Relaxed structures from a DFT study of C on O's site in a stack of monoclinic HfO2(010) between TiN(001) electrodes with 3.7 more O per nm²

They can include metastable forms and reference structures, such as a clean host or a free molecule. Learned potentials proposed many of the starting structures, and made any amorphous part.

A periodic cell (CHf56N60O119Ti60), relaxed in r2SCAN:
296
Lattice="10.59 0 0 3.6134 10.0883 0 -0.6001 1.0899 30.2853" pbc="T T T"
Ti 6.751 0.868 -0.003
Ti 4.944 3.304 0
N 8.741 0.397 0.056
N 4.662 1.256 0.109
N 11.133 2.112 0.109
N 7.018 2.933 0.105
N 2.924 3.791 0.064
N 9.382 4.583 0.126
N 11.785 6.259 0.086
N 7.648 7.137 0.097
N 3.511 8.01 0.078
N 10.01 8.797 0.142
N 5.907 9.703 0.091
N 5.294 5.488 0.163
N 6.713 0.84 2.131
N 2.598 1.69 2.122
N 9.08 2.514 2.133
N 4.963 3.36 2.124
N 11.451 4.2 2.13
N 3.228 5.895 2.127
N 9.703 6.705 2.122
N 5.589 7.591 2.114
N 12.063 8.395 2.124
N 7.961 9.248 2.146
N 3.838 10.098 2.107
Ti 8.77 0.413 2.168
Ti 4.66 1.248 2.187
Ti 11.131 2.11 2.164
Ti 7.018 2.952 2.192
Ti 2.908 3.792 2.176
Ti 9.394 4.604 2.187
N 7.332 5.042 2.151
Ti 5.287 5.479 2.202
Ti 11.762 6.286 2.188
Ti 7.643 7.146 2.197
Ti 3.531 8.009 2.188
Ti 10.006 8.811 2.195
Ti 5.898 9.69 2.182
Ti 4.962 3.365 4.248
Ti 3.84 10.114 4.25
N 8.771 0.426 4.29
Ti 6.719 0.839 4.285
N 4.657 1.267 4.274
Ti 2.592 1.698 4.292
N 11.134 2.112 4.295
Ti 9.085 2.513 4.289
N 7.024 2.945 4.283
N 2.912 3.797 4.271
Ti 11.455 4.204 4.306
N 9.39 4.622 4.275
Ti 7.331 5.038 4.301
N 5.279 5.478 4.276
Ti 3.227 5.905 4.275
N 11.758 6.314 4.267
Ti 9.698 6.724 4.261
N 7.642 7.151 4.264
Ti 5.586 7.593 4.253
N 3.533 8.009 4.289
Ti 12.066 8.423 4.275
N 10.012 8.829 4.278
Ti 7.959 9.261 4.289
N 5.898 9.683 4.28
Ti 5.277 5.484 6.345
Ti 11.763 6.342 6.348
Ti 7.626 7.153 6.333
Ti 8.798 0.421 6.413
N 6.717 0.839 6.427
Ti 4.64 1.282 6.362
N 2.599 1.701 6.44
Ti 0.55 2.109 6.424
Ti 7.014 2.935 6.371
N 4.967 3.375 6.401
Ti 2.929 3.808 6.364
N 11.453 4.228 6.417
Ti 9.381 4.624 6.361
N 7.327 5.039 6.428
N 3.225 5.931 6.425
N 9.694 6.731 6.407
N 5.585 7.59 6.402
Ti 3.543 8.051 6.382
N 12.07 8.43 6.438
Ti 10.014 8.83 6.362
N 7.955 9.263 6.419
Ti 5.887 9.687 6.373
N 3.85 10.121 6.434
N 9.081 2.528 6.45
N 2.936 3.846 8.4
N 9.395 4.626 8.445
N 5.271 5.488 8.435
N 11.732 6.373 8.441
N 7.628 7.142 8.37
N 8.778 0.427 8.465
Ti 6.702 0.852 8.548
N 4.655 1.262 8.454
N 7.005 2.909 8.477
Ti 11.486 4.367 8.507
N 3.547 8.067 8.505
N 9.994 8.814 8.463
N 5.921 9.701 8.457
Ti 2.653 1.649 8.566
Ti 9.061 2.565 8.606
Ti 4.901 3.412 8.646
Ti 7.299 5.013 8.57
Ti 3.269 5.97 8.591
Ti 9.633 6.694 8.551
Ti 5.674 7.577 8.647
Ti 12.002 8.394 8.641
Ti 7.976 9.269 8.569
N 0.558 2.174 8.65
Ti 3.833 10.089 8.871
O 9.248 6.645 10.438
O 5.815 7.541 10.447
O 6.91 0.839 10.543
O 4.884 3.332 10.454
O 11.795 4.401 10.453
O 7.283 4.61 10.462
O 3.215 6.335 10.468
O 8.145 9.291 10.506
O 2.534 1.688 10.594
O 9.117 2.372 10.597
O 11.713 8.546 10.593
C 3.828 10.197 10.842
Hf 0.619 2.52 10.864
Hf 6.519 2.743 11.327
Hf 9.757 8.329 11.439
Hf 4.22 7.954 11.486
Hf 12.27 10.366 11.551
Hf 7.138 10.508 11.879
Hf 2.571 5.146 11.983
Hf 8.116 5.589 11.982
O 0.179 0.912 12.082
O 5.184 1.45 12.457
O 4.164 6.437 12.782
O 9.606 6.748 12.812
O 5.678 9.028 12.794
O 1.173 3.799 12.899
O 6.561 4.02 12.941
O 10.974 9.202 12.923
O 7.828 1.615 13.034
O 9.116 4.214 13.022
O 2.97 8.967 13.009
O 8.359 9.104 13.033
O 3.782 3.992 13.103
O 12.204 6.406 13.2
O 6.891 6.524 13.215
O 2.579 1.308 13.436
Hf 5.255 5.309 14.01
Hf 10.591 5.342 13.998
Hf 4.473 10.282 14.037
Hf 9.719 10.474 14.004
Hf 7.905 3.178 14.445
Hf 12.319 8.139 14.447
Hf 7.043 8.156 14.425
Hf 2.555 3.062 14.454
O 0.722 2 15.009
O 6.16 2.096 15.093
O 10.685 7.047 15.212
O 5.364 7.066 15.166
O 1.356 4.454 15.549
O 9.322 4.485 15.522
O 3.164 9.495 15.508
O 5.805 9.524 15.524
O 8.473 9.569 15.507
O 11.115 9.558 15.527
O 4.033 4.486 15.558
O 6.683 4.513 15.569
O 8.767 2.032 15.905
O 2.698 7.043 15.872
O 7.997 7.089 15.873
O 3.47 2.05 15.979
Hf 5.236 3.108 16.618
Hf 10.516 3.079 16.58
Hf 4.392 8.101 16.601
Hf 9.697 8.151 16.584
Hf 2.641 5.34 17.032
Hf 7.944 5.38 17.043
Hf 7.107 10.402 17.043
Hf 12.389 10.403 17.033
O -0.069 1.359 17.684
O 5.224 1.369 17.708
O 4.344 6.415 17.747
O 9.644 6.439 17.738
O 1.209 3.965 18.068
O 6.508 3.983 18.088
O 9.157 3.972 18.145
O 5.672 9.018 18.059
O 10.968 9.029 18.064
O 3.864 3.967 18.171
O 3.02 9.013 18.153
O 8.323 9.017 18.154
O 2.579 1.36 18.54
O 7.875 1.38 18.524
O 1.712 6.42 18.499
O 7.003 6.434 18.502
Hf 5.289 5.367 19.202
Hf 10.584 5.368 19.182
Hf 4.45 10.405 19.183
Hf 9.754 10.415 19.194
Hf 2.581 3.102 19.626
Hf 7.882 3.116 19.63
Hf 12.336 8.146 19.623
Hf 7.044 8.16 19.62
O 0.852 2.045 20.306
O 6.155 2.054 20.317
O 5.33 7.09 20.325
O 10.619 7.089 20.316
O 1.362 4.489 20.747
O 4.013 4.509 20.673
O 9.31 4.51 20.668
O 5.819 9.54 20.732
O 11.119 9.542 20.738
O 3.178 9.55 20.663
O 8.469 9.561 20.662
O 6.662 4.5 20.763
O 3.507 2.064 21.103
O 8.828 2.062 21.081
O 2.689 7.087 21.073
O 7.985 7.101 21.075
Hf 5.222 3.129 21.787
Hf 10.526 3.117 21.778
Hf 4.384 8.16 21.769
Hf 9.688 8.165 21.776
Hf 2.625 5.372 22.217
Hf 7.93 5.412 22.224
Hf 7.076 10.426 22.212
Hf 12.387 10.444 22.215
O -0.112 1.429 22.964
O 5.145 1.451 22.958
O 4.316 6.463 22.955
O 9.621 6.481 22.962
O 1.202 3.973 23.289
O 3.836 3.985 23.298
O 6.482 4.011 23.311
O 9.163 4.033 23.319
O 5.643 9.027 23.256
O 10.961 9.047 23.263
O 3.002 9.051 23.288
O 8.299 9.054 23.261
O 7.811 1.481 23.595
O 1.637 6.467 23.596
O 6.959 6.473 23.641
O 2.507 1.378 23.687
Hf 9.777 10.446 24.32
Hf 5.278 5.404 24.367
Hf 10.601 5.384 24.381
Hf 4.428 10.369 24.379
Hf 2.612 3.077 24.807
Hf 7.924 3.191 24.796
Hf 7.099 8.209 24.815
Hf 12.381 8.151 24.802
O 5.487 6.995 25.638
O 10.774 7.09 25.639
O 6.405 1.933 25.687
O 8.585 9.515 25.731
O 1.049 1.803 25.828
O 3.995 4.444 25.768
O 3.252 9.309 25.799
O 11.211 9.672 25.839
O 1.353 4.333 25.896
O 9.358 4.563 25.861
O 5.819 9.5 25.866
O 9.039 2.09 26.042
O 2.793 6.782 25.989
O 8.22 7.068 26.017
O 6.689 4.439 26.058
O 3.648 2.013 26.288
Hf 9.786 8.349 26.826
Hf 5.217 3.128 26.946
Hf 4.268 7.974 26.862
Hf 10.492 3.152 27.199
Hf 7.96 1.048 27.409
Hf 2.541 5.25 27.392
Hf 8.111 5.585 27.357
Hf 5.917 10.884 27.4
O 11.187 5.076 28.217
O 9.887 1.291 28.253
O 6.347 2.031 28.282
O 1.723 2.629 28.255
O 8.715 3.786 28.278
O 4.162 4.296 28.31
O 5.02 9.117 28.338
O 11.087 9.364 28.303
O 6.514 6.065 28.371
O 3.062 6.977 28.368
O 9.104 7.255 28.366
O 7.521 10.374 28.385
Ti 10.945 5.296 30.115
Ti 1.965 2.715 30.243
Ti 6.623 6.15 30.186
Ti 5.028 8.743 30.248
Ti 11.405 9.409 30.242
Ti 7.458 10.322 30.191
Ti 3.149 11.162 30.195
Ti 8.497 3.681 30.256
Ti 2.688 7.039 30.262
Ti 9.064 7.709 30.267

A periodic cell (CHf56N60O119Ti60), relaxed in r2SCAN:
296
Lattice="10.59 0 0 3.6134 10.0883 0 -0.6001 1.0899 30.2853" pbc="T T T"
N 8.757 0.365 0.048
N 4.68 1.224 0.102
N 11.147 2.078 0.098
N 7.03 2.902 0.103
N 2.941 3.763 0.069
N 9.401 4.554 0.127
N 11.799 6.229 0.082
N 7.666 7.104 0.094
N 3.53 7.978 0.066
N 10.023 8.758 0.136
N 5.923 9.672 0.083
N 5.31 5.453 0.159
N 6.731 0.802 2.115
N 2.617 1.654 2.101
N 9.095 2.479 2.109
N 4.981 3.325 2.115
N 11.47 4.164 2.112
N 7.35 5.007 2.146
N 3.246 5.86 2.117
N 9.72 6.668 2.117
N 5.609 7.553 2.103
N 12.079 8.357 2.106
N 7.978 9.21 2.136
N 3.856 10.06 2.083
Ti 8.784 0.373 2.159
Ti 4.677 1.211 2.184
Ti 11.149 2.075 2.163
Ti 7.038 2.915 2.189
Ti 2.924 3.757 2.174
Ti 9.409 4.571 2.188
Ti 5.307 5.443 2.198
Ti 11.779 6.248 2.188
Ti 7.662 7.11 2.193
Ti 3.549 7.972 2.173
Ti 10.024 8.775 2.191
Ti 5.92 9.648 2.169
Ti 4.982 3.325 4.247
Ti 5.606 7.55 4.238
Ti 12.085 8.376 4.244
Ti 3.859 10.062 4.228
N 8.788 0.383 4.274
Ti 6.738 0.796 4.261
N 4.676 1.226 4.266
Ti 2.613 1.653 4.258
N 11.153 2.069 4.276
Ti 9.104 2.474 4.252
N 7.045 2.903 4.277
N 2.93 3.756 4.262
Ti 11.471 4.166 4.275
N 9.411 4.579 4.276
Ti 7.354 4.997 4.295
N 5.298 5.436 4.274
Ti 3.245 5.863 4.262
N 11.777 6.27 4.274
Ti 9.72 6.68 4.268
N 7.663 7.108 4.265
N 3.552 7.963 4.273
N 10.034 8.785 4.278
Ti 7.982 9.216 4.285
N 5.919 9.639 4.263
Ti 4.671 1.24 6.345
Ti 2.927 3.763 6.348
Ti 5.293 5.436 6.344
Ti 7.653 7.1 6.342
Ti 8.814 0.38 6.39
N 6.738 0.796 6.419
N 2.618 1.651 6.414
Ti 0.561 2.063 6.372
N 9.107 2.478 6.426
Ti 7.051 2.888 6.361
N 4.986 3.331 6.39
N 11.471 4.176 6.419
Ti 9.421 4.561 6.361
N 7.353 4.99 6.431
N 3.242 5.877 6.417
Ti 11.781 6.284 6.357
N 9.72 6.679 6.42
N 5.609 7.541 6.387
Ti 3.553 7.994 6.376
N 12.09 8.377 6.417
Ti 10.053 8.784 6.363
N 7.983 9.215 6.414
Ti 5.907 9.638 6.354
N 3.869 10.067 6.362
N 8.78 0.382 8.439
N 4.678 1.224 8.42
N 7.045 2.863 8.44
N 2.941 3.786 8.391
N 5.293 5.444 8.434
N 7.649 7.092 8.375
N 3.56 7.986 8.429
N 5.954 9.644 8.422
N 0.581 2.1 8.526
N 9.43 4.556 8.461
N 11.752 6.303 8.46
N 10.032 8.774 8.46
Ti 6.758 0.838 8.609
Ti 2.644 1.613 8.587
Ti 4.903 3.358 8.635
Ti 7.318 4.938 8.591
Ti 3.27 5.941 8.618
Ti 9.668 6.625 8.576
Ti 7.998 9.246 8.555
Ti 9.147 2.515 8.723
Ti 11.527 4.22 8.663
Ti 5.707 7.518 8.669
Ti 12.011 8.362 8.758
Ti 3.862 10.03 8.797
O 4.838 3.305 10.426
O 9.271 6.641 10.448
O 2.583 1.601 10.502
O 1.225 4.16 10.525
O 7.289 4.534 10.474
O 3.208 6.34 10.463
O 5.83 7.541 10.468
O 8.168 9.306 10.503
O 6.958 0.887 10.558
O 9.267 2.342 10.597
O 11.72 8.532 10.62
C 3.822 10.094 10.677
Hf 0.705 2.244 11.319
Hf 6.401 2.718 11.438
Hf 4.237 8.076 11.501
Hf 9.772 8.347 11.468
Hf 12.422 10.453 11.665
Hf 7.077 10.442 11.881
Hf 2.525 5.218 12.015
Hf 8.051 5.626 11.978
O 5.028 1.483 12.519
O 4.085 6.51 12.814
O 9.53 6.805 12.835
O 10.173 1.518 12.881
O 5.653 9.093 12.863
O 10.96 9.252 12.949
O 7.607 1.699 13.007
O 1.115 3.94 13.012
O 6.496 4.091 12.959
O 9.046 4.293 13.046
O 2.946 9.032 13.013
O 8.323 9.136 13.047
O 2.23 1.546 13.08
O 3.738 4.05 13.092
O 12.127 6.506 13.182
O 6.829 6.586 13.201
Hf 5.207 5.38 14.006
Hf 10.537 5.408 14.021
Hf 4.348 10.405 14.022
Hf 9.693 10.51 14.018
Hf 2.517 3.131 14.483
Hf 7.894 3.207 14.451
Hf 7.018 8.186 14.463
Hf 12.293 8.185 14.462
O 6.199 2.103 15.15
O 5.36 7.093 15.204
O 10.678 7.094 15.245
O 0.908 1.99 15.259
O 3.14 9.544 15.527
O 5.809 9.568 15.534
O 8.464 9.584 15.523
O 11.093 9.599 15.545
O 1.355 4.516 15.577
O 4.01 4.517 15.562
O 6.673 4.538 15.573
O 9.321 4.514 15.55
O 3.565 2.022 15.837
O 8.817 2.048 15.862
O 2.697 7.086 15.868
O 7.995 7.104 15.878
Hf 5.23 3.144 16.605
Hf 10.518 3.118 16.615
Hf 4.381 8.161 16.602
Hf 9.677 8.189 16.604
Hf 2.628 5.398 17.047
Hf 7.083 10.445 17.029
Hf 12.366 10.449 17.045
Hf 7.928 5.407 17.052
O 5.17 1.429 17.742
O 10.437 1.425 17.774
O 4.322 6.47 17.763
O 9.617 6.481 17.765
O 1.192 4.013 18.097
O 6.488 4.02 18.097
O 5.647 9.06 18.076
O 10.943 9.069 18.083
O 3.842 4.006 18.162
O 9.133 4.016 18.17
O 2.995 9.054 18.156
O 8.292 9.063 18.154
O 2.522 1.429 18.484
O 7.813 1.436 18.498
O 6.978 6.472 18.5
O 12.274 6.468 18.501
Hf 5.271 5.402 19.197
Hf 10.563 5.405 19.195
Hf 4.429 10.442 19.187
Hf 9.723 10.457 19.192
Hf 2.568 3.138 19.626
Hf 7.864 3.148 19.638
Hf 7.026 8.191 19.621
Hf 12.319 8.185 19.629
O 0.869 2.064 20.341
O 6.154 2.077 20.343
O 5.323 7.115 20.337
O 10.614 7.118 20.337
O 4.001 4.534 20.674
O 9.3 4.538 20.687
O 3.164 9.576 20.671
O 5.807 9.57 20.735
O 8.454 9.585 20.667
O 11.102 9.577 20.743
O 1.35 4.519 20.754
O 6.648 4.529 20.767
O 3.51 2.08 21.085
O 8.83 2.079 21.068
O 2.68 7.113 21.073
O 7.975 7.124 21.074
Hf 10.519 3.139 21.782
Hf 5.21 3.154 21.787
Hf 4.373 8.184 21.768
Hf 9.673 8.191 21.778
Hf 2.614 5.398 22.215
Hf 7.92 5.436 22.223
Hf 7.064 10.45 22.207
Hf 12.374 10.467 22.212
O -0.134 1.455 22.979
O 5.122 1.48 22.971
O 4.302 6.488 22.962
O 9.604 6.507 22.973
O 1.193 3.993 23.294
O 3.823 4.009 23.3
O 6.473 4.03 23.315
O 9.152 4.056 23.324
O 5.63 9.046 23.258
O 2.987 9.072 23.289
O 8.283 9.079 23.262
O 10.948 9.065 23.267
O 7.79 1.502 23.586
O 1.621 6.488 23.593
O 6.943 6.494 23.641
O 2.485 1.4 23.678
Hf 9.76 10.461 24.315
Hf 5.267 5.422 24.363
Hf 10.59 5.401 24.376
Hf 4.413 10.385 24.375
Hf 2.608 3.089 24.801
Hf 7.919 3.199 24.791
Hf 7.09 8.222 24.812
Hf 12.368 8.167 24.799
O 5.482 7.001 25.646
O 10.765 7.101 25.644
O 6.4 1.941 25.683
O 8.575 9.524 25.73
O 1.048 1.81 25.832
O 3.998 4.451 25.774
O 3.238 9.322 25.801
O 11.197 9.683 25.838
O 1.353 4.337 25.895
O 9.364 4.564 25.863
O 5.807 9.508 25.858
O 9.036 2.093 26.038
O 2.784 6.791 25.984
O 8.208 7.078 26.023
O 6.694 4.443 26.06
O 3.65 2.015 26.282
Hf 9.776 8.357 26.826
Hf 5.223 3.126 26.94
Hf 4.258 7.984 26.855
Hf 10.504 3.145 27.189
Hf 8.116 5.576 27.343
Hf 7.968 1.039 27.405
Hf 2.551 5.25 27.379
Hf 5.933 10.876 27.394
O 9.898 1.272 28.241
O 11.204 5.058 28.221
O 6.352 2.018 28.276
O 1.732 2.609 28.256
O 8.724 3.773 28.276
O 4.165 4.282 28.311
O 5.038 9.1 28.334
O 11.098 9.35 28.299
O 6.527 6.034 28.377
O 3.076 6.964 28.365
O 9.117 7.236 28.363
O 7.537 10.349 28.375
Ti 10.959 5.268 30.114
Ti 1.979 2.683 30.237
Ti 8.518 3.65 30.241
Ti 6.64 6.115 30.188
Ti 5.043 8.711 30.243
Ti 11.422 9.374 30.238
Ti 7.478 10.285 30.182
Ti 3.167 11.131 30.172
Ti 6.162 1.934 30.273
Ti 4.359 4.366 30.272
Ti 2.706 7.005 30.259
Ti 9.081 7.678 30.251

A periodic cell (CHf56N60O119Ti60), relaxed in r2SCAN:
296
Lattice="10.59 0 0 3.6134 10.0883 0 -0.6001 1.0899 30.2853" pbc="T T T"
N 4.704 1.233 0.092
N 11.17 2.086 0.103
N 7.05 2.898 0.089
N 2.955 3.771 0.057
N 9.415 4.565 0.126
N 11.817 6.224 0.084
N 7.687 7.108 0.092
N 3.554 7.976 0.067
N 10.036 8.77 0.123
N 5.946 9.687 0.053
N 5.328 5.455 0.159
Ti 8.804 0.377 2.134
N 6.753 0.808 2.115
N 2.638 1.663 2.112
N 9.113 2.484 2.119
N 5.002 3.33 2.114
N 11.484 4.171 2.119
N 7.369 5.013 2.144
N 3.264 5.863 2.118
N 9.739 6.68 2.116
N 5.632 7.559 2.098
N 12.098 8.366 2.106
N 8 9.22 2.131
N 3.879 10.069 2.097
Ti 4.705 1.22 2.168
Ti 11.164 2.088 2.153
Ti 7.055 2.916 2.182
Ti 2.945 3.761 2.17
Ti 9.422 4.577 2.184
Ti 5.329 5.444 2.192
Ti 11.792 6.257 2.179
Ti 7.687 7.118 2.184
Ti 3.569 7.97 2.164
Ti 10.04 8.793 2.173
Ti 5.942 9.666 2.16
Ti 5 3.33 4.242
Ti 5.638 7.555 4.218
N 3.573 7.971 4.248
Ti 12.098 8.397 4.208
N 5.943 9.65 4.243
Ti 3.874 10.088 4.245
N 8.808 0.397 4.304
Ti 6.764 0.804 4.29
N 4.695 1.238 4.261
Ti 2.63 1.668 4.276
N 11.169 2.084 4.273
Ti 9.12 2.483 4.253
N 7.06 2.913 4.277
N 2.949 3.765 4.253
Ti 11.486 4.171 4.287
N 9.426 4.595 4.268
Ti 7.37 5.008 4.296
N 5.316 5.443 4.26
Ti 3.259 5.869 4.266
N 11.795 6.285 4.266
Ti 9.738 6.699 4.263
N 7.686 7.119 4.255
N 10.057 8.8 4.275
Ti 8.008 9.23 4.279
Ti 2.96 3.777 6.331
Ti 9.423 4.603 6.343
Ti 5.319 5.448 6.321
Ti 7.678 7.12 6.326
Ti 3.575 7.97 6.326
Ti 5.984 9.624 6.305
Ti 8.817 0.368 6.443
N 6.766 0.81 6.447
Ti 4.699 1.254 6.36
N 2.633 1.669 6.42
Ti 0.568 2.119 6.394
N 9.118 2.502 6.44
Ti 7.059 2.907 6.372
N 5.001 3.343 6.395
N 11.488 4.211 6.41
N 7.366 5.014 6.424
N 3.258 5.88 6.394
Ti 11.789 6.339 6.36
N 9.735 6.705 6.421
N 5.64 7.544 6.357
N 12.114 8.397 6.385
Ti 10.076 8.797 6.396
N 8.016 9.226 6.414
N 3.896 10.078 6.359
N 2.949 3.793 8.394
N 5.295 5.461 8.435
N 11.766 6.341 8.443
N 7.662 7.118 8.373
N 3.637 7.945 8.353
N 5.975 9.639 8.417
Ti 4.007 9.977 8.387
N 4.68 1.243 8.475
Ti 2.646 1.661 8.525
N 0.579 2.161 8.545
N 7.038 2.901 8.452
Ti 11.55 4.267 8.524
N 9.433 4.612 8.455
Ti 3.284 5.965 8.508
N 10.062 8.796 8.475
N 8.886 0.371 8.59
Ti 6.67 0.861 8.558
Ti 9.148 2.667 8.648
Ti 4.905 3.382 8.629
Ti 7.309 4.993 8.572
Ti 9.675 6.653 8.574
Ti 5.711 7.519 8.628
Ti 7.988 9.237 8.558
Ti 12.074 8.383 8.927
C 13.179 10.061 9.775
O 4.783 3.294 10.449
O 5.759 7.616 10.439
O 1.239 4.341 10.485
O 7.209 4.574 10.476
O 3.142 6.403 10.46
O 9.176 6.59 10.481
O 8.133 9.302 10.517
O 6.975 0.915 10.551
O 2.257 1.475 10.599
O 9.223 2.562 10.555
O 11.514 8.381 10.761
Hf 0.559 2.551 11.165
Hf 6.399 2.724 11.372
Hf 4.167 7.898 11.52
Hf 9.647 8.266 11.518
Hf 12.233 10.383 11.766
Hf 7.055 10.47 11.872
Hf 2.52 5.172 11.967
Hf 8.039 5.545 12.002
O 10.363 1.283 12.541
O 5.081 1.455 12.479
O 5.549 9.122 12.721
O 4.148 6.449 12.762
O 2.883 8.966 12.847
O 1.12 3.822 12.923
O 9.498 6.733 12.896
O 7.648 1.678 13.042
O 6.512 4.058 12.963
O 10.872 9.22 13.014
O 3.733 4.041 13.111
O 9.078 4.2 13.053
O 8.244 9.122 13.075
O 12.156 6.419 13.205
O 6.815 6.561 13.196
O 2.497 1.39 13.386
Hf 5.226 5.312 14.041
Hf 10.54 5.358 14.034
Hf 4.397 10.399 13.999
Hf 9.62 10.509 14.04
Hf 12.26 8.154 14.445
Hf 2.539 3.095 14.503
Hf 7.864 3.197 14.476
Hf 6.998 8.15 14.473
O 6.134 2.116 15.143
O 0.799 2.021 15.155
O 5.312 7.076 15.166
O 10.665 7.074 15.234
O 3.117 9.512 15.431
O 5.782 9.532 15.531
O 8.439 9.58 15.542
O 1.332 4.502 15.559
O 4.001 4.498 15.575
O 6.649 4.544 15.579
O 9.292 4.508 15.553
O 11.074 9.576 15.562
O 8.769 2.039 15.879
O 2.664 7.074 15.866
O 7.969 7.1 15.882
O 3.483 2.049 15.96
Hf 10.494 3.109 16.616
Hf 4.351 8.148 16.591
Hf 9.668 8.18 16.614
Hf 5.201 3.126 16.655
Hf 2.609 5.384 17.049
Hf 12.346 10.43 17.047
Hf 7.914 5.399 17.071
Hf 7.062 10.414 17.056
O 5.172 1.392 17.741
O 10.459 1.388 17.72
O 4.316 6.452 17.742
O 9.61 6.462 17.756
O 1.178 4 18.082
O 6.478 4.011 18.099
O 2.979 9.036 18.131
O 5.629 9.043 18.068
O 10.93 9.05 18.089
O 3.827 3.999 18.178
O 9.121 3.997 18.167
O 8.283 9.035 18.161
O 2.528 1.397 18.528
O 7.825 1.412 18.509
O 6.968 6.462 18.509
O 12.27 6.451 18.509
Hf 5.254 5.397 19.212
Hf 10.553 5.393 19.208
Hf 4.416 10.431 19.194
Hf 9.716 10.437 19.212
Hf 2.547 3.128 19.641
Hf 7.011 8.18 19.637
Hf 12.307 8.171 19.639
Hf 7.851 3.136 19.65
O 0.823 2.069 20.316
O 6.126 2.081 20.317
O 5.297 7.112 20.334
O 10.593 7.115 20.329
O 3.981 4.533 20.678
O 9.281 4.53 20.683
O 3.148 9.561 20.661
O 5.786 9.562 20.739
O 8.435 9.575 20.665
O 11.088 9.568 20.749
O 1.332 4.514 20.757
O 6.632 4.526 20.759
O 3.47 2.085 21.103
O 8.8 2.075 21.087
O 2.658 7.106 21.087
O 7.955 7.119 21.083
Hf 10.498 3.137 21.796
Hf 5.193 3.151 21.793
Hf 4.355 8.175 21.787
Hf 9.657 8.186 21.795
Hf 2.6 5.39 22.236
Hf 7.901 5.428 22.238
Hf 7.048 10.444 22.215
Hf 12.364 10.456 22.226
O 5.139 1.438 22.895
O -0.125 1.441 22.964
O 4.297 6.472 22.962
O 9.598 6.495 22.965
O 1.18 3.994 23.294
O 3.817 3.992 23.307
O 6.467 4.04 23.294
O 9.136 4.047 23.33
O 5.617 9.042 23.265
O 2.981 9.066 23.301
O 8.267 9.066 23.266
O 10.942 9.057 23.272
O 7.812 1.481 23.609
O 1.618 6.491 23.611
O 2.494 1.388 23.703
O 6.941 6.493 23.657
Hf 9.737 10.471 24.322
Hf 5.264 5.41 24.378
Hf 10.582 5.406 24.386
Hf 4.404 10.384 24.392
Hf 2.598 3.083 24.826
Hf 7.885 3.184 24.803
Hf 7.071 8.231 24.833
Hf 12.339 8.185 24.821
O 6.197 2.075 25.469
O 5.46 7.008 25.64
O 10.733 7.13 25.638
O 8.549 9.539 25.73
O 0.997 1.831 25.826
O 3.983 4.453 25.779
O 3.209 9.339 25.819
O 1.343 4.355 25.895
O 9.361 4.561 25.863
O 5.777 9.525 25.88
O 11.162 9.743 25.872
O 2.752 6.802 26.001
O 8.191 7.092 26.038
O 8.931 2.1 26.12
O 6.694 4.463 26.08
O 3.579 2.026 26.33
Hf 9.766 8.394 26.838
Hf 5.206 3.098 26.933
Hf 4.238 7.982 26.856
Hf 10.503 3.185 27.193
Hf 8.114 5.576 27.341
Hf 2.547 5.237 27.399
Hf 5.847 10.889 27.451
Hf 8.098 0.999 27.584
O 10.058 1.264 28.245
O 6.381 1.976 28.213
O 1.76 2.695 28.25
O 11.188 5.081 28.219
O 8.744 3.774 28.29
O 4.189 4.303 28.311
O 5.036 9.063 28.344
O 11.144 9.284 28.314
O 6.538 6.05 28.383
O 3.085 6.956 28.371
O 9.118 7.254 28.366
O 7.498 10.356 28.362
Ti 10.967 5.283 30.121
N 8.182 1.45 30.248
Ti 6.184 1.937 30.249
Ti 1.993 2.714 30.232
Ti 6.665 6.123 30.185
Ti 9.093 7.684 30.24
Ti 7.486 10.298 30.166
Ti 3.215 11.133 30.22
Ti 8.538 3.649 30.259
Ti 4.384 4.375 30.261
Ti 2.721 6.998 30.256
Ti 5.057 8.702 30.25
Ti 11.454 9.366 30.28
